Relaxed structures from a DFT study of the bcc W(110) / CsCl-type RuAl(110) junction

They can include metastable forms and reference structures, such as a clean host or a free molecule. Learned potentials proposed many of the starting structures, and made any amorphous part.

The stack (30 Al, 30 Ru and 55 W atoms), relaxed in r2SCAN under constraints:
115
Lattice="5.211 0 0 0 14.7388 0 0 0 33" pbc="T T F"
W 1.421 0.67 6.5
W 4.264 2.01 6.5
W 1.895 3.35 6.5
W 4.737 4.69 6.5
W 2.369 6.03 6.5
W 0 7.369 6.5
W 2.842 8.709 6.5
W 0.474 10.049 6.5
W 3.316 11.389 6.5
W 0.947 12.729 6.5
W 3.79 14.069 6.5
W 0 0 8.756
W 2.842 1.34 8.756
W 0.474 2.68 8.756
W 3.316 4.02 8.756
W 0.947 5.36 8.756
W 3.79 6.699 8.756
W 1.421 8.039 8.756
W 4.264 9.379 8.756
W 1.895 10.719 8.756
W 4.737 12.059 8.756
W 2.369 13.399 8.756
W 1.409 0.666 11.021
W 4.248 2.005 11.011
W 1.884 3.349 11.003
W 4.73 4.686 11.01
W 2.373 6.031 11.01
W 0.008 7.369 11.003
W 2.855 8.713 11.011
W 0.483 10.051 11.021
W 3.322 11.391 11.024
W 0.946 12.728 11.019
W 3.781 14.065 11.023
W 0.945 5.358 13.243
W 2.795 1.351 13.258
W 0.437 2.68 13.266
W 3.291 4.017 13.25
W 3.81 6.699 13.25
W 1.452 8.036 13.266
W 4.305 9.366 13.258
W 1.925 10.719 13.269
W 4.751 12.052 13.286
W 2.35 13.403 13.286
W 5.175 14.736 13.269
W 1.275 0.709 15.524
W 4.13 2.007 15.522
W 1.822 3.405 15.516
W 4.705 4.684 15.484
W 2.393 6.031 15.483
W 0.065 7.311 15.517
W 2.968 8.71 15.521
W 0.611 10.006 15.525
W 3.395 11.354 15.501
W 3.703 14.102 15.501
W 0.943 12.727 15.6
Ru 0.215 2.877 17.642
Ru 1.675 7.849 17.642
Ru 3.551 5.366 17.734
Ru 3.55 12.733 17.746
Ru 2.052 0.337 17.803
Al 0.945 5.363 17.825
Ru 5.05 10.396 17.803
Al 4.647 0.427 17.893
Al 2.453 10.3 17.892
Al 2.827 2.866 17.983
Al 4.275 7.868 17.983
Al 0.945 12.736 18.183
Al 1.034 1.701 19.936
Al 4.457 4.112 19.932
Ru 1.845 4.156 19.907
Ru 0.042 6.574 19.906
Al 2.641 6.617 19.932
Al 0.854 9.028 19.936
Ru 3.636 1.656 19.953
Ru 3.462 9.074 19.953
Ru 1.784 11.456 20.022
Al 4.383 11.549 20.039
Al 2.715 13.919 20.039
Ru 0.103 14.012 20.022
Ru 0.1 2.918 22.047
Al 2.702 2.917 22.044
Al 0.942 5.364 22.049
Ru 3.548 5.364 22.044
Ru 1.785 7.811 22.047
Al 4.394 7.811 22.044
Ru 1.828 0.468 22.066
Al 4.427 0.467 22.105
Ru 0.056 10.26 22.066
Al 2.668 10.261 22.105
Al 0.942 12.733 22.093
Ru 3.548 12.734 22.094
Al 0.941 1.679 24.152
Ru 3.546 1.679 24.152
Ru 1.809 4.135 24.152
Al 4.415 4.135 24.152
Ru 0.072 6.592 24.152
Al 2.678 6.592 24.152
Al 0.941 9.048 24.152
Ru 3.546 9.048 24.152
Ru 1.809 11.505 24.152
Al 4.415 11.505 24.152
Ru 0.072 13.961 24.152
Al 2.678 13.961 24.152
Ru 1.809 0.451 26.249
Al 4.415 0.451 26.249
Ru 0.072 2.907 26.249
Al 2.678 2.907 26.249
Al 0.941 5.364 26.249
Ru 3.546 5.364 26.249
Ru 1.809 7.82 26.249
Al 4.415 7.82 26.249
Ru 0.072 10.277 26.249
Al 2.678 10.277 26.249
Al 0.941 12.733 26.249
Ru 3.546 12.733 26.249

The stack (30 Al, 30 Ru and 55 W atoms), relaxed in r2SCAN under constraints:
115
Lattice="5.211 0 0 0 14.7388 0 0 0 33" pbc="T T F"
W 1.421 0.67 6.5
W 4.264 2.01 6.5
W 1.895 3.35 6.5
W 4.737 4.69 6.5
W 2.369 6.03 6.5
W 0 7.369 6.5
W 2.842 8.709 6.5
W 0.474 10.049 6.5
W 3.316 11.389 6.5
W 0.947 12.729 6.5
W 3.79 14.069 6.5
W 0 0 8.756
W 2.842 1.34 8.756
W 0.474 2.68 8.756
W 3.316 4.02 8.756
W 0.947 5.36 8.756
W 3.79 6.699 8.756
W 1.421 8.039 8.756
W 4.264 9.379 8.756
W 1.895 10.719 8.756
W 4.737 12.059 8.756
W 2.369 13.399 8.756
W 1.409 0.675 11.016
W 4.252 2.013 11.008
W 1.888 3.349 11.016
W 4.737 4.69 11.022
W 2.376 6.031 11.016
W 0.012 7.367 11.009
W 2.854 8.706 11.016
W 0.481 10.052 11.022
W 3.318 11.388 11.009
W 0.946 12.731 11.009
W 3.782 14.068 11.022
W 5.17 0.012 13.251
W 2.808 1.337 13.277
W 0.45 2.687 13.281
W 3.308 4.015 13.261
W 0.957 5.365 13.261
W 3.814 6.693 13.281
W 1.457 8.042 13.277
W 4.306 9.368 13.25
W 1.917 10.712 13.258
W 4.738 12.059 13.274
W 2.348 13.405 13.258
W 1.271 0.627 15.517
W 4.165 2.042 15.531
W 1.841 3.358 15.497
W 2.422 6.022 15.498
W 0.099 7.339 15.531
W 2.993 8.754 15.517
W 3.398 11.424 15.461
W 0.866 12.696 15.461
W 4.737 4.69 15.584
W 0.556 9.996 15.596
W 3.708 14.123 15.596
Ru 2.367 1.088 17.673
Ru 0.439 3.405 17.738
Ru 3.824 5.98 17.737
Ru 1.897 8.297 17.674
Ru 0.233 10.947 17.841
Ru 4.03 13.175 17.841
Al 4.903 0.931 17.941
Al 3.097 3.532 17.912
Al 1.165 5.854 17.913
Al 4.571 8.453 17.94
Al 2.798 10.731 17.941
Al 1.465 13.395 17.939
Ru 2.131 4.692 19.925
Al 4.736 4.692 19.948
Al 1.328 2.231 19.955
Ru 3.929 2.238 19.952
Ru 0.332 7.146 19.953
Al 2.933 7.152 19.954
Al 1.184 9.606 19.954
Ru 3.789 9.599 19.962
Ru 2.13 12.062 19.955
Ru 0.472 14.522 19.962
Al 3.077 14.517 19.954
Al 4.733 12.059 20.092
Ru 2.163 1.012 22.056
Al 4.77 1.016 22.063
Ru 0.407 3.47 22.057
Al 3.009 3.467 22.053
Al 1.255 5.918 22.053
Ru 3.856 5.915 22.057
Ru 2.1 8.373 22.056
Al 4.705 8.369 22.064
Ru 0.388 10.813 22.08
Al 2.987 10.841 22.073
Al 1.276 13.283 22.074
Ru 3.875 13.31 22.08
Al 1.263 2.236 24.149
Ru 3.868 2.236 24.149
Ru 2.131 4.692 24.149
Al 4.737 4.692 24.149
Ru 0.394 7.149 24.149
Al 3 7.149 24.149
Al 1.263 9.605 24.149
Ru 3.868 9.605 24.149
Ru 2.131 12.062 24.149
Al 4.737 12.062 24.149
Ru 0.394 14.518 24.149
Al 3 14.518 24.149
Ru 2.131 1.007 26.246
Al 4.737 1.007 26.246
Ru 0.394 3.464 26.246
Al 3 3.464 26.246
Al 1.263 5.92 26.246
Ru 3.868 5.92 26.246
Ru 2.131 8.377 26.246
Al 4.737 8.377 26.246
Ru 0.394 10.833 26.246
Al 3 10.833 26.246
Al 1.263 13.29 26.246
Ru 3.868 13.29 26.246

The stack (30 Al, 30 Ru and 55 W atoms), relaxed in r2SCAN under constraints:
115
Lattice="5.211 0 0 0 14.7388 0 0 0 33" pbc="T T F"
W 1.421 0.67 6.5
W 4.264 2.01 6.5
W 1.895 3.35 6.5
W 4.737 4.69 6.5
W 2.369 6.03 6.5
W 0 7.369 6.5
W 2.842 8.709 6.5
W 0.474 10.049 6.5
W 3.316 11.389 6.5
W 0.947 12.729 6.5
W 3.79 14.069 6.5
W 0 0 8.756
W 2.842 1.34 8.756
W 0.474 2.68 8.756
W 3.316 4.02 8.756
W 0.947 5.36 8.756
W 3.79 6.699 8.756
W 1.421 8.039 8.756
W 4.264 9.379 8.756
W 1.895 10.719 8.756
W 4.737 12.059 8.756
W 2.369 13.399 8.756
W 1.412 0.672 11.014
W 4.252 2.011 11.019
W 1.884 3.351 11.006
W 4.732 4.69 11.008
W 2.37 6.032 11.017
W 0.009 7.373 11.011
W 2.857 8.71 11.009
W 0.487 10.051 11.019
W 3.326 11.391 11.021
W 0.951 12.731 11.022
W 3.787 14.066 11.012
W 5.182 0.009 13.275
W 2.804 1.346 13.251
W 0.438 2.684 13.265
W 3.294 4.034 13.271
W 0.945 5.356 13.252
W 3.807 6.704 13.256
W 1.452 8.034 13.272
W 4.304 9.381 13.271
W 1.933 10.709 13.258
W 4.751 12.061 13.284
W 2.357 13.397 13.265
W 1.302 0.725 15.539
W 4.107 2.004 15.51
W 1.805 3.372 15.517
W 4.706 4.7 15.497
W 0.079 7.365 15.486
W 2.956 8.66 15.524
W 0.63 10.084 15.524
W 1.037 12.773 15.514
W 3.7 14.056 15.506
W 2.389 6.025 15.572
W 3.384 11.315 15.573
Ru 4.852 14.542 17.627
Ru 0.011 2.371 17.694
Ru 3.339 4.706 17.73
Ru 1.502 7.244 17.745
Ru 4.811 9.534 17.68
Al 2.144 14.4 17.832
Al 2.576 2.309 17.913
Al 0.795 4.811 17.901
Al 4.057 7.119 17.902
Al 2.271 9.694 17.941
Ru 3.181 12.197 17.861
Al 0.536 11.949 17.953
Ru 3.404 0.946 19.786
Al 0.78 1.049 19.943
Ru 1.606 3.483 19.935
Al 2.422 5.94 19.944
Ru 5.026 5.936 19.919
Ru 5.026 13.314 19.942
Al 4.208 3.471 19.951
Al 0.623 8.388 19.959
Ru 3.234 8.386 19.953
Ru 1.481 10.838 19.96
Al 4.092 10.828 19.959
Al 2.421 13.226 20.136
Al 2.467 2.23 22.026
Ru 5.058 2.243 22.038
Al 0.695 4.699 22.045
Ru 3.304 4.698 22.045
Al 4.154 7.146 22.048
Ru 1.551 14.537 22.039
Ru 1.545 7.148 22.053
Al 2.393 9.602 22.061
Ru 4.999 9.6 22.052
Ru 3.309 12.041 22.085
Al 0.692 12.06 22.085
Al 4.156 14.532 22.062
Al 0.691 1.011 24.14
Ru 3.297 1.011 24.14
Ru 1.56 3.467 24.14
Al 4.165 3.467 24.14
Al 2.428 5.924 24.14
Ru 5.034 5.924 24.14
Al 0.691 8.38 24.14
Ru 3.297 8.38 24.14
Ru 1.56 10.837 24.14
Al 4.165 10.837 24.14
Al 2.428 13.293 24.14
Ru 5.034 13.293 24.14
Al 2.428 2.239 26.236
Ru 5.034 2.239 26.236
Al 0.691 4.696 26.236
Ru 3.297 4.696 26.236
Ru 1.56 7.152 26.236
Al 4.165 7.152 26.236
Al 2.428 9.609 26.236
Ru 5.034 9.609 26.236
Al 0.691 12.065 26.236
Ru 3.297 12.065 26.236
Ru 1.56 14.522 26.236
Al 4.165 14.522 26.236

One of the parted halves (55 W atoms), relaxed in r2SCAN with the first 22 atoms held:
55
Lattice="5.211 0 0 0 14.7388 0 0 0 33" pbc="T T F"
W 1.421 0.67 6.5
W 4.264 2.01 6.5
W 1.895 3.35 6.5
W 4.737 4.69 6.5
W 2.369 6.03 6.5
W 0 7.369 6.5
W 2.842 8.709 6.5
W 0.474 10.049 6.5
W 3.316 11.389 6.5
W 0.947 12.729 6.5
W 3.79 14.069 6.5
W 0 0 8.756
W 2.842 1.34 8.756
W 0.474 2.68 8.756
W 3.316 4.02 8.756
W 0.947 5.36 8.756
W 3.79 6.699 8.756
W 1.421 8.039 8.756
W 4.264 9.379 8.756
W 1.895 10.719 8.756
W 4.737 12.059 8.756
W 2.369 13.399 8.756
W 1.421 0.669 11.013
W 4.263 2.009 11.013
W 1.894 3.349 11.013
W 4.737 4.689 11.013
W 2.368 6.029 11.013
W 0 7.369 11.013
W 2.842 8.709 11.013
W 0.473 10.049 11.013
W 3.316 11.389 11.013
W 0.947 12.729 11.013
W 3.789 14.068 11.013
W 0 -0.001 13.273
W 2.842 1.339 13.273
W 0.473 2.679 13.273
W 3.316 4.019 13.273
W 0.947 5.359 13.273
W 3.789 6.699 13.273
W 1.421 8.039 13.273
W 4.263 9.379 13.273
W 1.895 10.718 13.273
W 4.737 12.058 13.273
W 2.368 13.398 13.273
W 1.42 0.669 15.453
W 4.263 2.009 15.453
W 1.894 3.349 15.454
W 4.736 4.689 15.453
W 2.368 6.029 15.453
W 5.21 7.368 15.454
W 2.842 8.708 15.453
W 0.473 10.048 15.453
W 3.315 11.387 15.453
W 0.947 12.728 15.453
W 3.789 14.067 15.454

One of the parted halves (30 Al and 30 Ru atoms), relaxed in r2SCAN with the first 24 atoms held:
60
Lattice="5.211 0 0 0 14.7388 0 0 0 33" pbc="T T F"
Al 1.263 2.236 24.149
Ru 3.868 2.236 24.149
Ru 2.131 4.692 24.149
Al 4.737 4.692 24.149
Ru 0.394 7.149 24.149
Al 3 7.149 24.149
Al 1.263 9.605 24.149
Ru 3.868 9.605 24.149
Ru 2.131 12.062 24.149
Al 4.737 12.062 24.149
Ru 0.394 14.518 24.149
Al 3 14.518 24.149
Ru 2.131 1.007 26.246
Al 4.737 1.007 26.246
Ru 0.394 3.464 26.246
Al 3 3.464 26.246
Al 1.263 5.92 26.246
Ru 3.868 5.92 26.246
Ru 2.131 8.377 26.246
Al 4.737 8.377 26.246
Ru 0.394 10.833 26.246
Al 3 10.833 26.246
Al 1.263 13.29 26.246
Ru 3.868 13.29 26.246
Ru 2.123 1.002 17.885
Al 4.729 1.002 17.922
Ru 0.387 3.458 17.886
Al 2.993 3.458 17.922
Al 1.255 5.915 17.921
Ru 3.861 5.914 17.884
Ru 2.12 8.372 17.885
Al 4.726 8.371 17.922
Ru 0.385 10.828 17.885
Al 2.991 10.828 17.922
Al 1.255 13.284 17.921
Ru 3.861 13.285 17.886
Al 1.257 2.232 19.96
Ru 3.863 2.232 19.992
Ru 2.125 4.688 19.992
Al 4.731 4.689 19.959
Ru 0.389 7.146 19.992
Al 2.994 7.145 19.958
Al 1.257 9.602 19.959
Ru 3.862 9.602 19.992
Ru 2.126 12.059 19.992
Al 4.732 12.058 19.959
Ru 0.389 14.514 19.993
Al 2.995 14.515 19.96
Ru 2.128 1.004 22.059
Al 4.733 1.005 22.071
Ru 0.39 3.461 22.059
Al 2.996 3.461 22.071
Al 1.259 5.918 22.071
Ru 3.864 5.918 22.058
Ru 2.127 8.374 22.058
Al 4.733 8.374 22.071
Ru 0.391 10.831 22.059
Al 2.996 10.831 22.071
Al 1.259 13.287 22.071
Ru 3.864 13.287 22.059

One of the parted halves (30 Al and 30 Ru atoms, net moment 6.1 μB), relaxed in r2SCAN with the first 24 atoms held:
60
Lattice="5.211 0 0 0 14.7388 0 0 0 33" pbc="T T F"
Al 1.263 2.236 24.149
Ru 3.868 2.236 24.149
Ru 2.131 4.692 24.149
Al 4.737 4.692 24.149
Ru 0.394 7.149 24.149
Al 3 7.149 24.149
Al 1.263 9.605 24.149
Ru 3.868 9.605 24.149
Ru 2.131 12.062 24.149
Al 4.737 12.062 24.149
Ru 0.394 14.518 24.149
Al 3 14.518 24.149
Ru 2.131 1.007 26.246
Al 4.737 1.007 26.246
Ru 0.394 3.464 26.246
Al 3 3.464 26.246
Al 1.263 5.92 26.246
Ru 3.868 5.92 26.246
Ru 2.131 8.377 26.246
Al 4.737 8.377 26.246
Ru 0.394 10.833 26.246
Al 3 10.833 26.246
Al 1.263 13.29 26.246
Ru 3.868 13.29 26.246
Ru 2.126 1.003 17.882
Al 4.732 1.003 17.915
Ru 0.39 3.459 17.882
Al 2.995 3.46 17.915
Al 1.258 5.917 17.915
Ru 3.863 5.916 17.881
Ru 2.123 8.374 17.882
Al 4.728 8.373 17.916
Ru 0.387 10.829 17.881
Al 2.993 10.83 17.914
Al 1.257 13.286 17.914
Ru 3.862 13.286 17.881
Al 1.26 2.232 19.965
Ru 3.865 2.233 19.984
Ru 2.127 4.689 19.984
Al 4.733 4.69 19.964
Ru 0.39 7.146 19.984
Al 2.995 7.146 19.964
Al 1.257 9.603 19.964
Ru 3.863 9.603 19.984
Ru 2.127 12.059 19.984
Al 4.733 12.059 19.964
Ru 0.391 14.515 19.984
Al 2.997 14.515 19.965
Ru 2.13 1.006 22.059
Al 4.736 1.006 22.067
Ru 0.393 3.463 22.059
Al 2.999 3.463 22.067
Al 1.261 5.919 22.067
Ru 3.866 5.919 22.059
Ru 2.129 8.376 22.059
Al 4.735 8.376 22.067
Ru 0.392 10.832 22.059
Al 2.997 10.832 22.067
Al 1.261 13.289 22.067
Ru 3.867 13.288 22.06
